Relaxed structures: Fm-3m TaN(100) on Fm-3m HfN(100)

1 cell of TaN(100) on 1 of HfN(100), with [01-1] along [011]; the film is strained by +2.9% and +2.9% in the plane and −0.9% along its normal. The learned potential PET-MAD placed the film on the substrate, for up to three pairs of terminations. DFT then relaxed up to 6 Å on each side of the interface, with the rest of the substrate held and the rest of the film rigid, and the same atoms of each slab alone.

The interface (6 Hf, 12 N and 6 Ta atoms), relaxed in r2SCAN+rVV10:
24
Lattice="3.192 0 0 0 3.192 0 0 0 38.4" pbc="T T F"
N 0.007 0 6.93
Hf 1.601 1.596 7.131
N 1.6 1.595 9.27
Hf 0.002 3.191 9.291
N 0 0 11.543
Hf 1.596 1.596 11.543
Hf 3.186 0.001 13.818
N 1.59 1.597 13.752
Hf 1.586 1.597 15.994
N 3.182 0.001 16.077
Hf 3.16 0.003 18.308
N 1.575 1.598 18.297
N 3.167 0.005 20.463
Ta 1.604 1.599 20.599
Ta 2.69 0.024 22.58
N 1.131 1.619 22.782
N 2.868 0.018 24.766
Ta 1.317 1.612 24.966
Ta 2.446 0.018 26.988
N 0.823 1.619 27.056
N 2.728 0.042 29.13
Ta 1.123 1.628 29.267
Ta 2.518 3.174 31.207
N 0.941 1.587 31.519

The strained slab of Fm-3m TaN(100) alone (6 N and 6 Ta atoms), relaxed in r2SCAN+rVV10:
12
Lattice="3.192 0 0 0 3.192 0 0 0 25.6" pbc="T T F"
N 0.138 3.161 7.142
Ta 1.753 1.554 7.494
Ta 3.13 0.02 9.423
N 1.513 1.618 9.598
N 0.089 3.179 11.612
Ta 1.721 1.584 11.825
Ta 2.854 3.182 13.835
N 1.231 1.591 13.902
N 3.136 0.014 15.976
Ta 1.532 1.6 16.114
Ta 2.926 3.146 18.053
N 1.349 1.559 18.366
